Relaxed structures from a DFT study of interstitial O in amorphous InGaZnO4

They can include metastable forms and reference structures, such as a clean host or a free molecule. Learned potentials proposed many of the starting structures, and made any amorphous part.

A periodic cell (Ga24In24O97Zn24, charge -2), relaxed in HSE06:
169
Lattice="12.9211 0 0 0 12.9211 0 0 0 12.9211" pbc="T T T"
Zn 11.894 5.278 0.053
O 3.537 12.351 0.131
Ga 8.818 6.891 0.203
O 8.562 8.733 0.207
O 9.031 11.524 0.185
O 8.326 3.615 0.292
In 3.699 4.745 0.482
O 2.82 6.777 0.521
O 5.808 7.672 0.472
Ga 9.985 0.101 0.553
Ga 4.095 8.201 0.822
O 1.225 11.2 0.914
O 11.403 9.721 1.005
O 5.778 4.805 1.095
O 6.438 1.45 1.173
O 3.441 2.459 1.367
O 9.62 1.605 1.531
O 0.516 2.605 1.47
In 12.066 7.839 1.467
In 7.696 10.175 1.509
Ga 12.471 11.055 1.545
Ga 7.932 2.409 1.639
O 12.861 5.897 1.579
O 11.442 12.606 1.602
O 3.755 9.709 1.774
O 8.097 6.421 1.859
Ga 6.2 6.451 1.93
In 11.457 2.692 2.046
In 2.907 11.533 2.074
Ga 1.994 3.201 2.338
Zn 1.659 6.54 2.326
Zn 4.877 1.482 2.385
O 2.823 4.869 2.405
O 4.54 7.298 2.635
O 0.872 8.456 2.607
O 10.797 4.407 2.919
O 6.221 10.075 2.973
Zn 9.41 5.703 3.076
O 3.746 0.08 3.18
O 10.736 7.35 3.16
O 8.949 10.153 3.199
O 8.076 2.915 3.36
O 12.508 10.946 3.405
Zn 12.239 5.442 3.671
In 4.249 9.166 3.739
O 4.927 2.775 3.796
O 6.192 5.79 3.831
In 11.135 12.524 3.8
O 11.533 1.7 3.923
Zn 4.022 5.973 4.004
Ga 9.848 8.719 3.962
Ga 0.822 9.691 3.97
O 2.488 10.588 4.032
O 9.074 0.191 4.06
O 1.859 2.746 4.105
O 1.021 6.104 4.213
Zn 9.571 2.121 4.346
In 6.592 3.819 4.374
Ga 7.234 9.729 4.429
O 8.126 8.126 4.549
Ga 3.503 2.993 4.932
O 8.683 5.318 4.92
Ga 7.367 6.599 5.091
O 3.364 7.656 5.147
In 2.932 12.706 5.052
O 0.93 0.218 5.176
In 0.178 2.364 5.328
Ga 7.862 12.712 5.323
O 5.507 9.445 5.403
O 12.054 4.269 5.471
O 3.817 4.716 5.469
Ga 1.579 7.262 5.465
O 10.579 9.423 5.481
O 6.102 0.121 5.563
O 0.554 8.803 5.623
O 7.766 10.865 5.801
O 11.23 12.255 5.843
O 3.575 1.577 6.118
O 9.537 2.703 6.171
O 6.381 3.409 6.345
In 10.13 4.683 6.379
O 6.378 6.718 6.58
In 9.77 11.023 6.601
Ga 12.833 12.62 6.639
Zn 4.844 7.964 6.71
In 5.583 11.163 6.732
O 3.538 11.589 6.664
O 10.688 6.741 6.916
In 5.687 1.593 7.044
O 1.605 3.554 7.024
Zn 0.087 4.894 7.047
In 11.776 8.529 6.961
O 8.694 12.895 7.002
O 12.822 1.451 7.217
O 1.272 6.453 7.155
In 3.027 5.107 7.316
Zn 6.654 5.009 7.408
Ga 9.089 1.683 7.581
Zn 2.234 10.77 7.731
O 0.409 11.205 7.656
Zn 2.41 1.974 7.837
O 8.64 5.087 7.978
O 3.856 6.869 8.042
O 5.374 9.589 8.119
O 11.562 4.318 8.249
Ga 9.348 6.794 8.236
O 8.495 8.358 8.242
O 10.714 10.108 8.151
O 5.78 12.614 8.28
O 7.52 2.011 8.546
O 4.389 2.047 8.598
Zn 12.103 2.429 8.689
Zn 1.712 7.667 8.747
O 10.318 1.668 8.912
O 12.739 8.392 8.946
O 2.634 9.344 8.898
Zn 6.828 8.68 9.033
O 2.183 0.516 9.144
O 6.01 4.873 9.193
Zn 7.378 0.144 9.312
O 3.131 4.417 9.312
In 12.363 10.508 9.469
In 4.234 0.171 9.646
Zn 7.859 3.803 9.575
Zn 9.357 9.686 9.554
Ga 4.266 9.547 9.661
O 10.291 6.603 9.811
Ga 10.965 4.881 9.895
O 8.956 12.065 9.903
O 11.968 12.625 9.905
In 4.48 6.286 9.954
In 4.835 3.366 10.143
Ga 10.288 0.352 10.161
Ga 0.798 0.164 10.318
O 0.243 2.796 10.262
O 5.322 8.157 10.354
In 1.419 4.535 10.496
O 2.195 6.634 10.454
O 7.693 9.644 10.528
O 9.608 3.853 10.568
O 1.054 11.222 10.58
O 4.096 11.178 10.57
O 10.897 9.581 10.84
In 11.756 7.627 10.866
O 12.419 5.447 10.977
O 6.476 12.847 11.133
O 6.716 3.178 11.221
O 4.346 1.601 11.289
Zn 7.796 11.365 11.482
O 4.767 5.006 11.604
O 10.011 1.107 11.861
O 7.705 6.159 11.878
Zn 6.735 8.596 11.945
O 0.997 0.802 12.026
Ga 1.941 7.578 12.013
O 3.168 8.972 12.091
In 2.32 10.84 12.064
Zn 6.248 1.53 12.167
Ga 9.703 2.973 12.157
Zn 5.181 11.722 12.235
Zn 0.172 2.581 12.296
O 2.133 3.7 12.265
O 0.241 8.053 12.316
Ga 6.76 4.691 12.393
In 2.806 1.487 12.629
Zn 10.079 9.833 12.571
O 6.44 10.499 12.825
O 11.353 3.396 12.898
O 10.659 6.843 12.862
